Relaxed structures from a DFT study of OH adsorbed on Sc/Si-terminated ScSi(010) (axes c < a < b)

They can include metastable forms and reference structures, such as a clean host or a free molecule. Learned potentials proposed many of the starting structures, and made any amorphous part.

A slab (HOSc32Si32), relaxed in rev-vdW-DF2 with the first 32 atoms held:
66
Lattice="10.8048 0 0 -0.896 10.7675 0 0 0 25" pbc="T T F"
Sc 0.619 0.673 6
Sc 6.022 0.673 6
Sc 3.096 3.365 6
Sc 8.499 3.365 6
Sc 0.171 6.057 6
Sc 5.574 6.057 6
Sc 2.648 8.749 6
Sc 8.051 8.749 6
Si 3.321 0.673 6.562
Si 8.723 0.673 6.562
Si 0.395 3.365 6.562
Si 5.798 3.365 6.562
Si 2.873 6.057 6.562
Si 8.275 6.057 6.562
Si -0.053 8.749 6.562
Si 5.35 8.749 6.562
Si 4.559 2.019 8.182
Si 9.961 2.019 8.182
Si 1.634 4.711 8.182
Si 7.036 4.711 8.182
Si 4.111 7.403 8.182
Si 9.514 7.403 8.182
Si 1.186 10.095 8.182
Si 6.588 10.095 8.182
Sc 1.858 2.019 8.744
Sc 7.26 2.019 8.744
Sc 4.335 4.711 8.744
Sc 9.738 4.711 8.744
Sc 1.41 7.403 8.744
Sc 6.812 7.403 8.744
Sc 3.887 10.095 8.744
Sc 9.289 10.095 8.744
Sc 4.56 2.018 10.939
Sc 9.961 2.019 10.937
Sc 7.057 4.691 10.924
Sc 4.111 7.403 10.95
Sc 9.514 7.402 10.939
Sc 1.166 10.113 10.922
Sc 1.65 4.727 10.958
Sc 6.573 10.076 10.959
Si 1.858 2.042 11.505
Si 7.26 1.994 11.507
Si 4.34 4.702 11.49
Si 9.762 4.712 11.507
Si 1.399 7.405 11.488
Si 6.821 7.398 11.49
Si 3.883 10.105 11.488
Si 9.266 10.092 11.505
Si 5.653 5.984 13.045
Si 2.567 8.823 13.039
Si 6.012 0.619 13.185
Si 0.601 0.689 13.159
Si 8.518 3.347 13.162
Si 3.108 3.412 13.182
Si 0.224 6.071 13.185
Si 8.005 8.733 13.182
Sc 3.3 0.7 13.57
Sc 8.709 0.655 13.596
Sc 5.818 3.333 13.573
Sc 0.411 3.379 13.596
Sc 8.307 6.039 13.573
Sc -0.082 8.766 13.57
Sc 3.035 6.221 13.759
Sc 5.199 8.573 13.76
O 4.09 7.421 15.236
H 3.465 8.002 15.711

A slab (HOSc32Si32), relaxed in rev-vdW-DF2 with the first 32 atoms held:
66
Lattice="10.8048 0 0 -0.896 10.7675 0 0 0 25" pbc="T T F"
Sc 0.619 0.673 6
Sc 6.022 0.673 6
Sc 3.096 3.365 6
Sc 8.499 3.365 6
Sc 0.171 6.057 6
Sc 5.574 6.057 6
Sc 2.648 8.749 6
Sc 8.051 8.749 6
Si 3.321 0.673 6.562
Si 8.723 0.673 6.562
Si 0.395 3.365 6.562
Si 5.798 3.365 6.562
Si 2.873 6.057 6.562
Si 8.275 6.057 6.562
Si -0.053 8.749 6.562
Si 5.35 8.749 6.562
Si 4.559 2.019 8.182
Si 9.961 2.019 8.182
Si 1.634 4.711 8.182
Si 7.036 4.711 8.182
Si 4.111 7.403 8.182
Si 9.514 7.403 8.182
Si 1.186 10.095 8.182
Si 6.588 10.095 8.182
Sc 1.858 2.019 8.744
Sc 7.26 2.019 8.744
Sc 4.335 4.711 8.744
Sc 9.738 4.711 8.744
Sc 1.41 7.403 8.744
Sc 6.812 7.403 8.744
Sc 3.887 10.095 8.744
Sc 9.289 10.095 8.744
Sc 4.562 2.021 10.939
Sc 9.961 2.016 10.934
Sc 1.635 4.713 10.934
Sc 7.034 4.708 10.939
Sc 4.108 7.402 10.934
Sc 9.512 7.401 10.945
Sc 1.187 10.096 10.945
Sc 6.591 10.095 10.934
Si 1.856 2.016 11.491
Si 7.261 2.018 11.496
Si 4.335 4.711 11.496
Si 9.739 4.713 11.491
Si 1.405 7.407 11.521
Si 6.815 7.404 11.491
Si 3.884 10.092 11.491
Si 9.294 10.09 11.521
Si 0.618 0.686 13.138
Si 0.173 6.043 13.137
Si 2.662 8.748 13.138
Si 8.037 8.749 13.137
Si 6.017 0.672 13.157
Si 3.096 3.36 13.157
Si 8.499 3.369 13.157
Si 5.578 6.057 13.157
Sc 3.315 0.666 13.587
Sc 8.717 0.679 13.577
Sc 0.395 3.365 13.567
Sc 5.798 3.365 13.575
Sc 2.879 6.051 13.577
Sc 8.28 6.063 13.587
Sc 5.35 8.748 13.567
Sc -0.053 8.749 13.84
O -0.055 8.749 15.73
H -0.054 8.752 16.693

A slab (HOSc32Si32), relaxed in rev-vdW-DF2 with the first 32 atoms held:
66
Lattice="10.8048 0 0 -0.896 10.7675 0 0 0 25" pbc="T T F"
Sc 0.619 0.673 6
Sc 6.022 0.673 6
Sc 3.096 3.365 6
Sc 8.499 3.365 6
Sc 0.171 6.057 6
Sc 5.574 6.057 6
Sc 2.648 8.749 6
Sc 8.051 8.749 6
Si 3.321 0.673 6.562
Si 8.723 0.673 6.562
Si 0.395 3.365 6.562
Si 5.798 3.365 6.562
Si 2.873 6.057 6.562
Si 8.275 6.057 6.562
Si -0.053 8.749 6.562
Si 5.35 8.749 6.562
Si 4.559 2.019 8.182
Si 9.961 2.019 8.182
Si 1.634 4.711 8.182
Si 7.036 4.711 8.182
Si 4.111 7.403 8.182
Si 9.514 7.403 8.182
Si 1.186 10.095 8.182
Si 6.588 10.095 8.182
Sc 1.858 2.019 8.744
Sc 7.26 2.019 8.744
Sc 4.335 4.711 8.744
Sc 9.738 4.711 8.744
Sc 1.41 7.403 8.744
Sc 6.812 7.403 8.744
Sc 3.887 10.095 8.744
Sc 9.289 10.095 8.744
Sc 4.567 1.966 10.942
Sc 9.955 2.072 10.946
Sc 1.58 4.715 10.942
Sc 7.017 4.699 10.932
Sc 4.1 7.382 10.932
Sc 9.529 7.425 10.928
Sc 1.24 10.093 10.946
Sc 6.609 10.112 10.928
Si 4.295 4.667 11.432
Si 9.333 10.141 11.431
Si 1.859 2.02 11.489
Si 7.262 2.021 11.522
Si 9.691 4.756 11.548
Si 1.412 7.405 11.522
Si 6.815 7.405 11.508
Si 3.936 10.052 11.548
Si 5.478 5.953 13.028
Si 8.143 8.849 13.021
Si 0.632 0.688 13.145
Si 3.084 3.352 13.142
Si 6.052 0.617 13.205
Si 8.47 3.433 13.213
Si 0.112 6.082 13.205
Si 2.719 8.726 13.213
Sc 3.328 0.67 13.582
Sc 8.748 0.708 13.57
Sc 5.772 3.334 13.567
Sc 0.391 3.373 13.582
Sc 2.844 6.029 13.568
Sc -0.02 8.777 13.57
Sc 8.103 6.238 13.767
Sc 5.545 8.593 13.768
O 6.789 7.377 15.165
H 6.225 6.763 15.674
